Relaxed structures: InSe

In InSe, every In atom was replaced by Al or Ga. Each began in the structure of InSe, and the atoms and the lattice relaxed within its symmetry.

InSe (Fm-3m), relaxed in OFR2 (VASP):
{"group": "Fm-3m", "cell": {"a": 5.815}, "sites": [["In", "4a", 0, 0, 0], ["Se", "4b", 0, 0, 0.5]]}

AlSe (Fm-3m), relaxed in OFR2 (VASP):
{"group": "Fm-3m", "cell": {"a": 5.408}, "sites": [["Al", "4a", 0, 0, 0], ["Se", "4b", 0, 0, 0.5]]}

GaSe (Fm-3m), relaxed in OFR2 (VASP):
{"group": "Fm-3m", "cell": {"a": 5.43}, "sites": [["Ga", "4a", 0, 0, 0], ["Se", "4b", 0, 0, 0.5]]}

GaSe (Fm-3m), relaxed in HSE06 (our DFT code):
{"group": "Fm-3m", "cell": {"a": 5.468}, "sites": [["Ga", "4a", 0, 0, 0], ["Se", "4b", 0, 0, 0.5]]}

AlSe (Fm-3m), held on the lattice of InSe, relaxed in LDA (VASP):
{"group": "Fm-3m", "cell": {"a": 5.755}, "sites": [["Al", "4a", 0, 0, 0], ["Se", "4b", 0, 0, 0.5]]}

AlSe (Fm-3m), held on the lattice of InSe, relaxed in OFR2 (VASP):
{"group": "Fm-3m", "cell": {"a": 5.815}, "sites": [["Al", "4a", 0, 0, 0], ["Se", "4b", 0, 0, 0.5]]}
